Relaxed surfaces of Ba11CsTh4Zn8Au24 (P6mm)

Miller indices refer to the conventional cell with roughly a = 9.4 Å, c = 16.9 Å. A slab's termination, or an adsorbate's site, needn't be the most stable one. Unless it was free, the lattice is the bulk crystal's, which may come from another functional.

A (10-10) slab with Au24Ba16Cs6Th2Zn8 beyond the crystal's formula (Au48Ba27Cs7Th6Zn16), relaxed in r2SCAN:
104
Lattice="9.4262 0 0 0 16.9274 0 0 0 32.7067" pbc="T T F"
Cs 4.713 8.543 7.309
Cs 0 8.493 7.761
Cs 0 4.349 8.022
Ba 4.713 0.035 8.216
Ba 4.713 12.623 8.408
Ba 0 0.023 8.527
Ba 4.713 4.405 8.507
Ba 0 12.649 8.584
Au 2.467 14.822 9.549
Au 6.96 14.822 9.549
Au 2.483 2.128 9.609
Au 6.943 2.128 9.609
Au 2.464 6.6 9.724
Au 6.962 6.6 9.724
Au 2.453 10.492 9.676
Au 6.973 10.492 9.676
Zn 4.713 7.148 10.759
Zn 4.713 9.948 10.757
Zn 4.713 2.104 10.934
Zn 4.713 14.909 10.904
Au 0 6.754 11.05
Au 0 2.204 11.062
Au 0 10.314 11.055
Au 0 14.773 11.095
Th 2.29 8.544 12.224
Th 7.136 8.544 12.224
Ba 2.34 0.023 12.307
Ba 7.086 0.023 12.307
Ba 2.398 4.461 12.345
Ba 7.029 4.461 12.345
Ba 2.409 12.565 12.35
Ba 7.018 12.565 12.35
Au 4.713 7.003 13.438
Au 4.713 2.137 13.518
Au 4.713 10.132 13.451
Au 4.713 14.789 13.514
Zn 0 2.275 13.647
Zn 0 6.87 13.65
Zn 0 10.155 13.662
Zn 0 14.765 13.681
Au 2.23 2.155 14.936
Au 7.196 2.155 14.936
Au 2.271 6.965 14.926
Au 7.155 6.965 14.926
Au 2.291 10.183 14.934
Au 7.135 10.183 14.934
Au 2.261 14.763 14.947
Au 7.165 14.763 14.947
Ba 0 0.024 16.353
Ba 4.713 0.022 16.353
Ba 0 4.502 16.353
Cs 4.713 4.495 16.353
Th 4.713 8.532 16.353
Th 0 8.551 16.353
Ba 0 12.526 16.353
Ba 4.713 12.519 16.353
Au 2.23 2.155 17.771
Au 7.196 2.155 17.771
Au 2.271 6.965 17.78
Au 7.155 6.965 17.78
Au 2.291 10.183 17.772
Au 7.135 10.183 17.772
Au 2.261 14.763 17.759
Au 7.165 14.763 17.759
Zn 0 10.155 19.045
Zn 0 14.765 19.026
Zn 0 2.275 19.059
Zn 0 6.87 19.057
Au 4.713 2.137 19.189
Au 4.713 14.789 19.192
Au 4.713 7.003 19.269
Au 4.713 10.132 19.256
Ba 2.34 0.023 20.4
Ba 7.086 0.023 20.4
Ba 2.398 4.461 20.362
Ba 7.029 4.461 20.362
Ba 2.409 12.565 20.357
Ba 7.018 12.565 20.357
Th 2.29 8.544 20.483
Th 7.136 8.544 20.483
Au 0 2.204 21.644
Au 0 14.773 21.611
Au 0 6.754 21.657
Au 0 10.314 21.652
Zn 4.713 2.104 21.773
Zn 4.713 14.909 21.802
Zn 4.713 7.148 21.948
Zn 4.713 9.948 21.949
Au 2.464 6.6 22.983
Au 6.962 6.6 22.983
Au 2.453 10.492 23.03
Au 6.973 10.492 23.03
Au 2.483 2.128 23.098
Au 6.943 2.128 23.098
Au 2.467 14.822 23.158
Au 6.96 14.822 23.158
Ba 0 12.649 24.122
Ba 0 0.023 24.18
Ba 4.713 4.405 24.2
Ba 4.713 12.623 24.299
Ba 4.713 0.035 24.491
Cs 0 4.349 24.684
Cs 0 8.493 24.946
Cs 4.713 8.543 25.398

A (10-10) slab with Au24Ba20Cs2Th2Zn8 beyond the crystal's formula (Au48Ba31Cs3Th6Zn16), relaxed in r2SCAN:
104
Lattice="9.4262 0 0 0 16.9274 0 0 0 32.7067" pbc="T T F"
Ba 4.713 8.543 7.905
Cs 0 4.349 7.976
Ba 4.713 0.027 8.231
Ba 0 8.519 8.242
Ba 4.713 4.403 8.434
Ba 4.713 12.62 8.351
Ba 0 0.016 8.527
Ba 0 12.615 8.56
Au 2.466 14.807 9.541
Au 6.96 14.807 9.541
Au 2.483 2.129 9.589
Au 6.943 2.129 9.589
Au 2.479 6.697 9.618
Au 6.948 6.697 9.618
Au 2.464 10.401 9.569
Au 6.962 10.401 9.569
Zn 4.713 10.102 10.843
Zn 4.713 2.144 10.917
Zn 4.713 6.925 10.859
Zn 4.713 14.875 10.897
Au 0 6.772 11.048
Au 0 2.201 11.051
Au 0 10.3 11.053
Au 0 14.767 11.086
Th 2.312 8.543 12.212
Th 7.114 8.543 12.212
Ba 2.348 0.026 12.299
Ba 7.078 0.026 12.299
Ba 2.383 4.466 12.322
Ba 7.043 4.466 12.322
Ba 2.401 12.56 12.339
Ba 7.025 12.56 12.339
Au 4.713 2.152 13.505
Au 4.713 6.985 13.48
Au 4.713 10.157 13.487
Au 4.713 14.785 13.509
Zn 0 2.279 13.639
Zn 0 6.865 13.645
Zn 0 10.162 13.657
Zn 0 14.766 13.674
Au 2.23 2.157 14.933
Au 7.197 2.157 14.933
Au 2.264 6.969 14.925
Au 7.162 6.969 14.925
Au 2.284 10.192 14.934
Au 7.142 10.192 14.934
Au 2.261 14.772 14.945
Au 7.166 14.772 14.945
Ba 0 0.027 16.353
Ba 4.713 0.032 16.353
Ba 0 4.499 16.353
Cs 4.713 4.491 16.353
Th 4.713 8.536 16.353
Th 0 8.557 16.353
Ba 0 12.536 16.353
Ba 4.713 12.537 16.353
Au 2.23 2.157 17.774
Au 7.197 2.157 17.774
Au 2.264 6.969 17.782
Au 7.162 6.969 17.782
Au 2.284 10.192 17.773
Au 7.142 10.192 17.773
Au 2.261 14.772 17.762
Au 7.166 14.772 17.762
Zn 0 10.162 19.05
Zn 0 14.766 19.033
Zn 0 2.279 19.067
Zn 0 6.865 19.061
Au 4.713 2.152 19.202
Au 4.713 6.985 19.227
Au 4.713 10.157 19.22
Au 4.713 14.785 19.197
Ba 2.348 0.026 20.408
Ba 7.078 0.026 20.408
Ba 2.383 4.466 20.385
Ba 7.043 4.466 20.385
Ba 2.401 12.56 20.368
Ba 7.025 12.56 20.368
Th 2.312 8.543 20.495
Th 7.114 8.543 20.495
Au 0 14.767 21.62
Au 0 2.201 21.655
Au 0 6.772 21.659
Au 0 10.3 21.653
Zn 4.713 2.144 21.79
Zn 4.713 6.925 21.847
Zn 4.713 14.875 21.81
Zn 4.713 10.102 21.863
Au 2.483 2.129 23.118
Au 6.943 2.129 23.118
Au 2.479 6.697 23.088
Au 6.948 6.697 23.088
Au 2.464 10.401 23.138
Au 6.962 10.401 23.138
Au 2.466 14.807 23.165
Au 6.96 14.807 23.165
Ba 0 12.615 24.146
Ba 0 0.016 24.18
Ba 4.713 4.403 24.272
Ba 4.713 12.62 24.356
Ba 4.713 0.027 24.476
Ba 0 8.519 24.464
Cs 0 4.349 24.731
Ba 4.713 8.543 24.802

A (10-10) slab with Au24Ba21Cs9Th2Zn8 beyond the crystal's formula (Au96Ba54Cs12Th14Zn32), relaxed in r2SCAN:
208
Lattice="16.9274 0 0 0 18.8525 0 0 0 32.7067" pbc="T T F"
Cs 8.548 4.814 7.193
Cs 8.548 14.038 7.193
Cs 8.499 0 7.729
Cs 4.366 0 8.03
Cs 4.411 9.426 7.981
Ba 0.032 4.715 8.212
Ba 0.032 14.137 8.212
Ba 12.578 4.756 8.393
Ba 12.578 14.097 8.393
Ba 0.016 0 8.524
Ba 4.45 4.779 8.498
Ba 0.016 9.426 8.523
Ba 4.45 14.074 8.498
Ba 12.633 0 8.582
Ba 12.563 9.426 8.562
Th 8.559 9.426 8.798
Au 14.799 2.48 9.534
Au 14.806 6.968 9.527
Au 10.289 7.057 9.519
Au 10.289 11.796 9.519
Au 14.806 11.885 9.527
Au 14.799 16.372 9.534
Au 2.147 2.498 9.59
Au 2.129 6.955 9.588
Au 6.852 7.039 9.581
Au 6.852 11.813 9.581
Au 2.129 11.898 9.588
Au 2.147 16.354 9.59
Au 6.629 2.507 9.714
Au 10.468 2.495 9.669
Au 6.629 16.345 9.714
Au 10.468 16.358 9.669
Zn 9.964 4.787 10.73
Zn 9.964 14.065 10.73
Zn 7.103 4.781 10.753
Zn 7.103 14.071 10.753
Zn 2.11 4.728 10.914
Zn 14.903 4.726 10.887
Zn 2.11 14.125 10.914
Zn 14.903 14.127 10.887
Au 2.192 0 11.039
Au 6.783 0 10.992
Au 10.289 0 11.003
Au 14.778 0 11.075
Au 2.207 9.426 11.057
Au 14.759 9.426 11.084
Au 6.78 9.426 11.188
Au 10.301 9.426 11.19
Th 8.545 2.321 12.18
Th 8.545 16.531 12.18
Ba 0.023 2.353 12.287
Ba 4.458 2.399 12.31
Ba 12.567 2.417 12.319
Ba 4.477 7.028 12.323
Ba 12.556 7.007 12.331
Ba 0.023 7.098 12.304
Th 8.546 7.139 12.309
Th 8.546 11.713 12.309
Ba 0.023 11.755 12.304
Ba 4.477 11.824 12.323
Ba 12.556 11.845 12.331
Ba 12.567 16.436 12.319
Ba 0.023 16.499 12.287
Ba 4.458 16.453 12.31
Au 6.979 4.728 13.443
Au 10.143 4.728 13.446
Au 6.979 14.125 13.443
Au 10.143 14.125 13.446
Au 2.141 4.72 13.503
Au 14.79 4.72 13.503
Au 2.141 14.132 13.503
Au 14.79 14.132 13.503
Zn 2.263 0 13.626
Zn 6.861 0 13.582
Zn 10.166 0 13.601
Zn 2.315 9.426 13.643
Zn 14.775 0 13.661
Zn 14.726 9.426 13.672
Zn 6.759 9.426 13.763
Zn 10.252 9.426 13.771
Au 2.145 2.232 14.922
Au 6.964 2.261 14.873
Au 10.183 2.283 14.883
Au 14.773 2.264 14.935
Au 2.159 7.201 14.94
Au 2.159 11.651 14.94
Au 2.145 16.62 14.922
Au 6.964 16.591 14.873
Au 10.183 16.569 14.883
Au 14.773 16.588 14.935
Au 6.954 7.142 14.98
Au 10.2 7.118 14.989
Au 14.759 7.169 14.951
Au 6.954 11.711 14.98
Au 10.2 11.735 14.989
Au 14.759 11.684 14.951
Ba 4.481 0 16.305
Th 8.546 0 16.295
Ba 12.541 0 16.309
Ba 0.021 9.426 16.349
Ba 0.021 0 16.358
Ba 0.028 4.713 16.353
Cs 4.483 4.713 16.353
Th 8.535 4.713 16.353
Ba 12.536 4.713 16.353
Ba 4.481 9.426 16.402
Th 8.546 9.426 16.411
Ba 12.541 9.426 16.398
Ba 0.028 14.139 16.353
Cs 4.483 14.139 16.353
Th 8.535 14.139 16.353
Ba 12.536 14.139 16.353
Au 6.954 2.285 17.727
Au 10.2 2.308 17.717
Au 10.2 16.544 17.717
Au 6.954 16.568 17.727
Au 2.159 2.225 17.766
Au 14.759 2.257 17.756
Au 10.183 7.143 17.823
Au 2.145 7.194 17.785
Au 6.964 7.165 17.834
Au 14.773 7.162 17.772
Au 2.145 11.658 17.785
Au 6.964 11.688 17.834
Au 10.183 11.709 17.823
Au 14.773 11.691 17.772
Au 2.159 16.627 17.766
Au 14.759 16.595 17.756
Zn 6.759 0 18.944
Zn 10.252 0 18.935
Zn 14.726 0 19.035
Zn 14.775 9.426 19.046
Zn 2.315 0 19.064
Zn 2.263 9.426 19.081
Zn 6.861 9.426 19.125
Zn 10.166 9.426 19.106
Au 2.141 4.706 19.204
Au 14.79 4.706 19.203
Au 2.141 14.146 19.204
Au 14.79 14.146 19.203
Au 6.979 4.699 19.264
Au 10.143 4.699 19.261
Au 6.979 14.154 19.264
Au 10.143 14.154 19.261
Ba 0.023 2.328 20.402
Th 8.546 2.287 20.398
Ba 4.477 2.398 20.384
Ba 12.556 2.419 20.376
Ba 4.458 7.027 20.397
Ba 12.567 7.009 20.388
Ba 0.023 7.073 20.42
Ba 0.023 11.78 20.42
Ba 4.458 11.825 20.397
Ba 12.567 11.843 20.388
Ba 12.556 16.434 20.376
Ba 0.023 16.524 20.402
Ba 4.477 16.455 20.384
Th 8.546 16.565 20.398
Th 8.545 7.105 20.526
Th 8.545 11.748 20.526
Au 6.78 0 21.518
Au 10.301 0 21.516
Au 14.759 0 21.623
Au 14.778 9.426 21.631
Au 2.207 0 21.65
Au 2.192 9.426 21.667
Au 6.783 9.426 21.714
Au 10.289 9.426 21.704
Zn 2.11 4.699 21.793
Zn 14.903 4.701 21.82
Zn 2.11 14.154 21.793
Zn 14.903 14.152 21.82
Zn 7.103 4.645 21.954
Zn 9.964 4.639 21.976
Zn 7.103 14.207 21.954
Zn 9.964 14.214 21.976
Au 6.629 6.919 22.993
Au 10.468 6.932 23.037
Au 6.629 11.933 22.993
Au 10.468 11.921 23.037
Au 6.852 2.387 23.126
Au 2.129 2.471 23.119
Au 2.147 6.928 23.116
Au 2.147 11.925 23.116
Au 2.129 16.381 23.119
Au 6.852 16.466 23.126
Au 10.289 2.37 23.187
Au 14.806 2.458 23.179
Au 14.799 6.946 23.173
Au 14.799 11.906 23.173
Au 14.806 16.394 23.179
Au 10.289 16.483 23.187
Th 8.559 0 23.909
Ba 12.563 0 24.145
Ba 12.633 9.426 24.124
Ba 0.016 0 24.183
Ba 4.45 4.647 24.209
Ba 0.016 9.426 24.182
Ba 4.45 14.205 24.209
Ba 12.578 4.67 24.314
Ba 12.578 14.182 24.314
Ba 0.032 4.711 24.495
Ba 0.032 14.142 24.495
Cs 4.411 0 24.725
Cs 4.366 9.426 24.676
Cs 8.499 9.426 24.978
Cs 8.548 4.612 25.514
Cs 8.548 14.241 25.514

A (10-10) slab with Au24Ba27Cs3Th2Zn8 beyond the crystal's formula (Au96Ba60Cs6Th14Zn32), relaxed in r2SCAN:
208
Lattice="16.9274 0 0 0 18.8525 0 0 0 32.7067" pbc="T T F"
Ba 8.544 4.768 7.839
Ba 8.544 14.084 7.839
Cs 4.351 0 7.971
Cs 4.428 9.426 7.968
Ba 8.517 0 8.225
Ba 0.027 4.718 8.222
Ba 0.027 14.135 8.222
Ba 12.607 4.736 8.343
Ba 12.607 14.116 8.343
Ba 4.417 4.752 8.432
Ba 4.417 14.1 8.432
Ba 0.015 0 8.519
Ba 0.015 9.426 8.526
Ba 12.608 0 8.554
Ba 12.539 9.426 8.56
Th 8.55 9.426 8.785
Au 10.388 2.491 9.55
Au 14.8 2.474 9.529
Au 6.842 7.012 9.543
Au 10.287 7.031 9.473
Au 14.803 6.967 9.527
Au 6.842 11.841 9.543
Au 10.287 11.821 9.473
Au 14.803 11.885 9.527
Au 10.388 16.361 9.55
Au 14.8 16.378 9.529
Au 2.135 2.493 9.578
Au 6.71 2.51 9.601
Au 2.127 6.953 9.579
Au 2.127 11.899 9.579
Au 6.71 16.342 9.601
Au 2.135 16.359 9.578
Zn 6.91 4.766 10.828
Zn 10.112 4.768 10.8
Zn 6.91 14.086 10.828
Zn 10.112 14.084 10.8
Zn 2.136 4.723 10.906
Zn 14.883 4.721 10.885
Zn 2.136 14.129 10.906
Zn 14.883 14.131 10.885
Au 2.192 0 11.032
Au 6.786 0 11.008
Au 10.283 0 11.015
Au 14.772 0 11.067
Au 2.203 9.426 11.053
Au 14.759 9.426 11.081
Au 6.809 9.426 11.176
Au 10.277 9.426 11.168
Th 8.544 2.347 12.159
Th 8.544 16.506 12.159
Ba 0.024 2.355 12.286
Ba 4.466 2.391 12.292
Ba 12.558 2.41 12.313
Ba 4.474 7.043 12.315
Ba 12.557 7.017 12.332
Ba 0.024 7.088 12.299
Th 8.548 7.101 12.287
Ba 0.024 11.764 12.299
Ba 4.474 11.809 12.315
Th 8.548 11.751 12.287
Ba 12.557 11.836 12.332
Ba 12.558 16.442 12.313
Ba 0.024 16.498 12.286
Ba 4.466 16.462 12.292
Au 2.149 4.719 13.496
Au 6.965 4.724 13.468
Au 10.166 4.724 13.466
Au 14.787 4.718 13.501
Au 2.149 14.133 13.496
Au 6.965 14.128 13.468
Au 10.166 14.128 13.466
Au 14.787 14.134 13.501
Zn 2.271 0 13.619
Zn 6.868 0 13.594
Zn 10.159 0 13.608
Zn 2.298 9.426 13.643
Zn 14.771 0 13.655
Zn 6.782 9.426 13.742
Zn 10.238 9.426 13.744
Zn 14.74 9.426 13.672
Au 2.153 2.23 14.919
Au 6.975 2.259 14.877
Au 10.182 2.281 14.888
Au 14.773 2.262 14.933
Au 2.157 7.199 14.941
Au 2.157 11.653 14.941
Au 2.153 16.622 14.919
Au 6.975 16.594 14.877
Au 10.182 16.572 14.888
Au 14.773 16.591 14.933
Au 6.957 7.148 14.971
Au 10.203 7.125 14.978
Au 14.767 7.167 14.952
Au 6.957 11.705 14.971
Au 10.203 11.728 14.978
Au 14.767 11.685 14.952
Ba 4.485 0 16.309
Th 8.551 0 16.31
Ba 12.543 0 16.314
Ba 0.024 0 16.352
Ba 0.033 4.713 16.353
Cs 4.484 4.713 16.353
Th 8.542 4.713 16.353
Ba 12.543 4.713 16.353
Ba 0.024 9.426 16.355
Ba 4.485 9.426 16.397
Th 8.551 9.426 16.397
Ba 12.543 9.426 16.393
Ba 0.033 14.139 16.353
Cs 4.484 14.139 16.353
Th 8.542 14.139 16.353
Ba 12.543 14.139 16.353
Au 6.957 2.279 17.736
Au 10.203 2.301 17.729
Au 6.957 16.574 17.736
Au 10.203 16.551 17.729
Au 2.157 2.227 17.766
Au 14.767 2.259 17.755
Au 10.182 7.146 17.819
Au 2.153 7.196 17.788
Au 6.975 7.167 17.83
Au 14.773 7.165 17.774
Au 2.153 11.656 17.788
Au 6.975 11.685 17.83
Au 10.182 11.707 17.819
Au 14.773 11.688 17.774
Au 2.157 16.625 17.766
Au 14.767 16.594 17.755
Zn 6.782 0 18.965
Zn 10.238 0 18.963
Zn 14.74 0 19.034
Zn 2.298 0 19.064
Zn 2.271 9.426 19.088
Zn 6.868 9.426 19.113
Zn 10.159 9.426 19.098
Zn 14.771 9.426 19.052
Au 2.149 4.707 19.21
Au 6.965 4.702 19.239
Au 10.166 4.702 19.24
Au 14.787 4.708 19.206
Au 2.149 14.146 19.21
Au 14.787 14.145 19.206
Au 6.965 14.15 19.239
Au 10.166 14.15 19.24
Ba 0.024 2.338 20.407
Th 8.548 2.325 20.42
Ba 4.474 2.383 20.392
Ba 12.557 2.409 20.374
Ba 4.466 7.036 20.414
Ba 12.558 7.016 20.394
Ba 0.024 7.071 20.42
Ba 0.024 11.781 20.42
Ba 4.466 11.817 20.414
Ba 12.558 11.837 20.394
Ba 12.557 16.443 20.374
Ba 0.024 16.515 20.407
Ba 4.474 16.47 20.392
Th 8.548 16.528 20.42
Th 8.544 7.079 20.548
Th 8.544 11.773 20.548
Au 6.809 0 21.531
Au 10.277 0 21.539
Au 14.759 0 21.626
Au 14.772 9.426 21.639
Au 2.203 0 21.654
Au 2.192 9.426 21.674
Au 6.786 9.426 21.699
Au 10.283 9.426 21.692
Zn 2.136 4.703 21.801
Zn 14.883 4.705 21.822
Zn 2.136 14.15 21.801
Zn 14.883 14.148 21.822
Zn 6.91 4.66 21.879
Zn 10.112 4.658 21.906
Zn 6.91 14.192 21.879
Zn 10.112 14.195 21.906
Au 2.127 2.473 23.128
Au 2.135 6.933 23.129
Au 6.71 6.916 23.106
Au 2.135 11.919 23.129
Au 6.71 11.936 23.106
Au 2.127 16.379 23.128
Au 6.842 2.414 23.163
Au 10.287 2.395 23.234
Au 14.803 2.459 23.18
Au 10.388 6.935 23.157
Au 14.8 6.952 23.177
Au 10.388 11.918 23.157
Au 14.8 11.9 23.177
Au 6.842 16.438 23.163
Au 14.803 16.394 23.18
Au 10.287 16.457 23.234
Th 8.55 0 23.922
Ba 12.539 0 24.147
Ba 0.015 0 24.18
Ba 0.015 9.426 24.188
Ba 12.608 9.426 24.153
Ba 4.417 4.674 24.275
Ba 4.417 14.179 24.275
Ba 12.607 4.69 24.364
Ba 12.607 14.163 24.364
Ba 0.027 4.709 24.484
Ba 8.517 9.426 24.481
Ba 0.027 14.144 24.484
Cs 4.428 0 24.739
Cs 4.351 9.426 24.735
Ba 8.544 4.658 24.868
Ba 8.544 14.194 24.868

A (10-10) slab with Au24Ba27Cs3Th2Zn8 beyond the crystal's formula (Au96Ba60Cs6Th14Zn32), relaxed in r2SCAN:
208
Lattice="16.9274 0 0 0 18.8525 0 0 0 32.7067" pbc="T T F"
Ba 8.54 4.713 7.911
Cs 4.352 0.006 7.963
Cs 4.352 9.42 7.963
Ba 0.025 4.713 8.233
Ba 8.512 9.49 8.203
Ba 0.029 14.139 8.245
Ba 12.575 14.139 8.237
Ba 8.512 18.789 8.203
Ba 4.459 14.139 8.323
Ba 4.403 4.713 8.444
Ba 12.614 4.713 8.363
Ba 0.01 9.435 8.527
Ba 0.01 18.844 8.527
Ba 12.597 9.433 8.571
Th 8.54 14.139 8.628
Ba 12.597 18.846 8.571
Au 14.805 2.465 9.543
Au 14.805 6.962 9.543
Au 10.37 11.938 9.496
Au 14.785 11.899 9.522
Au 10.37 16.34 9.496
Au 14.785 16.38 9.522
Au 10.389 2.442 9.577
Au 2.126 2.481 9.59
Au 6.701 2.455 9.626
Au 2.126 6.945 9.59
Au 6.701 6.971 9.626
Au 10.389 6.984 9.577
Au 2.151 11.913 9.567
Au 6.724 11.951 9.551
Au 6.724 16.328 9.551
Au 2.151 16.365 9.567
Zn 6.941 4.713 10.846
Zn 10.084 4.713 10.834
Zn 2.142 4.713 10.917
Zn 14.877 4.713 10.897
Zn 2.224 14.139 10.888
Zn 14.811 14.139 10.873
Au 2.195 9.433 11.042
Au 6.789 9.474 11.033
Au 10.279 9.475 11.037
Zn 6.722 14.139 11.005
Zn 10.278 14.139 10.998
Au 2.195 18.846 11.042
Au 6.789 18.804 11.033
Au 10.279 18.803 11.037
Au 14.772 9.431 11.08
Au 14.772 18.848 11.08
Th 8.544 2.316 12.198
Th 8.544 7.11 12.198
Th 8.543 11.799 12.207
Th 8.543 16.48 12.207
Ba 0.025 2.349 12.297
Ba 4.469 2.37 12.311
Ba 12.557 2.393 12.335
Ba 12.557 7.033 12.335
Ba 0.025 7.077 12.297
Ba 4.469 7.056 12.311
Ba 0.027 11.795 12.279
Ba 4.461 11.787 12.313
Ba 12.563 11.813 12.342
Ba 0.027 16.484 12.279
Ba 4.461 16.491 12.313
Ba 12.563 16.466 12.342
Au 2.157 4.713 13.504
Au 6.985 4.713 13.469
Au 10.159 4.713 13.477
Au 14.779 4.713 13.508
Au 2.164 14.139 13.483
Au 14.78 14.139 13.492
Zn 6.891 0.002 13.625
Zn 10.138 0.003 13.637
Zn 2.259 9.43 13.634
Zn 6.891 9.424 13.625
Zn 10.138 9.424 13.637
Au 6.952 14.139 13.567
Au 10.221 14.139 13.585
Zn 2.259 18.849 13.634
Zn 14.786 9.43 13.67
Zn 14.786 18.849 13.67
Au 2.16 2.227 14.931
Au 6.968 2.269 14.919
Au 10.193 2.289 14.929
Au 14.773 2.258 14.943
Au 10.193 7.138 14.929
Au 2.16 7.2 14.931
Au 6.968 7.158 14.919
Au 14.773 7.168 14.943
Au 2.153 11.66 14.93
Au 6.969 11.665 14.923
Au 10.198 11.68 14.933
Au 14.784 11.69 14.944
Au 2.153 16.619 14.93
Au 6.969 16.614 14.923
Au 10.198 16.599 14.933
Au 14.784 16.588 14.944
Ba 0.031 -0.001 16.353
Ba 4.499 0 16.353
Th 8.559 0.023 16.353
Ba 12.542 0.007 16.353
Ba 0.034 4.713 16.353
Cs 4.492 4.713 16.353
Th 8.542 4.713 16.353
Ba 12.54 4.713 16.353
Ba 0.031 9.428 16.353
Ba 4.499 9.426 16.353
Th 8.559 9.404 16.353
Ba 12.542 9.419 16.353
Ba 0.039 14.139 16.353
Cs 4.48 14.139 16.353
Th 8.544 14.139 16.353
Ba 12.561 14.139 16.353
Au 2.16 2.227 17.776
Au 6.968 2.269 17.787
Au 10.193 2.289 17.778
Au 14.773 2.258 17.763
Au 10.193 7.138 17.778
Au 2.16 7.2 17.776
Au 6.968 7.158 17.787
Au 14.773 7.168 17.763
Au 2.153 11.66 17.777
Au 6.969 11.665 17.784
Au 10.198 11.68 17.774
Au 14.784 11.69 17.763
Au 2.153 16.619 17.777
Au 6.969 16.614 17.784
Au 10.198 16.599 17.774
Au 14.784 16.588 17.763
Zn 14.786 9.43 19.037
Zn 14.786 18.849 19.037
Zn 6.891 0.002 19.082
Zn 10.138 0.003 19.07
Zn 2.259 9.43 19.073
Zn 6.891 9.424 19.082
Zn 10.138 9.424 19.07
Au 6.952 14.139 19.14
Au 10.221 14.139 19.122
Zn 2.259 18.849 19.073
Au 2.157 4.713 19.202
Au 6.985 4.713 19.237
Au 10.159 4.713 19.23
Au 14.779 4.713 19.199
Au 2.164 14.139 19.223
Au 14.78 14.139 19.215
Ba 0.025 2.349 20.41
Ba 4.469 2.37 20.396
Ba 12.557 2.393 20.372
Ba 12.557 7.033 20.372
Ba 0.025 7.077 20.41
Ba 4.469 7.056 20.396
Ba 0.027 11.795 20.428
Ba 4.461 11.787 20.394
Ba 12.563 11.813 20.365
Ba 0.027 16.484 20.428
Ba 4.461 16.491 20.394
Ba 12.563 16.466 20.365
Th 8.544 2.316 20.509
Th 8.544 7.11 20.509
Th 8.543 11.799 20.499
Th 8.543 16.48 20.499
Au 14.772 9.431 21.627
Au 14.772 18.848 21.627
Au 2.195 9.433 21.665
Au 6.789 9.474 21.674
Au 10.279 9.475 21.669
Zn 6.722 14.139 21.702
Zn 10.278 14.139 21.709
Au 2.195 18.846 21.665
Au 6.789 18.804 21.674
Au 10.279 18.803 21.669
Zn 2.142 4.713 21.79
Zn 14.877 4.713 21.81
Zn 2.224 14.139 21.819
Zn 14.811 14.139 21.834
Zn 6.941 4.713 21.861
Zn 10.084 4.713 21.873
Au 10.389 2.442 23.129
Au 2.126 2.481 23.117
Au 6.701 2.455 23.08
Au 2.126 6.945 23.117
Au 6.701 6.971 23.08
Au 10.389 6.984 23.129
Au 2.151 11.913 23.14
Au 2.151 16.365 23.14
Au 14.805 2.465 23.163
Au 14.805 6.962 23.163
Au 10.37 11.938 23.21
Au 14.785 11.899 23.184
Au 6.724 11.951 23.156
Au 6.724 16.328 23.156
Au 10.37 16.34 23.21
Au 14.785 16.38 23.184
Ba 12.597 9.433 24.136
Th 8.54 14.139 24.079
Ba 12.597 18.846 24.136
Ba 0.01 9.435 24.18
Ba 0.01 18.844 24.18
Ba 4.403 4.713 24.263
Ba 12.614 4.713 24.344
Ba 4.459 14.139 24.383
Ba 0.025 4.713 24.474
Ba 8.512 9.49 24.503
Ba 0.029 14.139 24.462
Ba 12.575 14.139 24.469
Ba 8.512 18.789 24.503
Cs 4.352 0.006 24.743
Cs 4.352 9.42 24.743
Ba 8.54 4.713 24.795
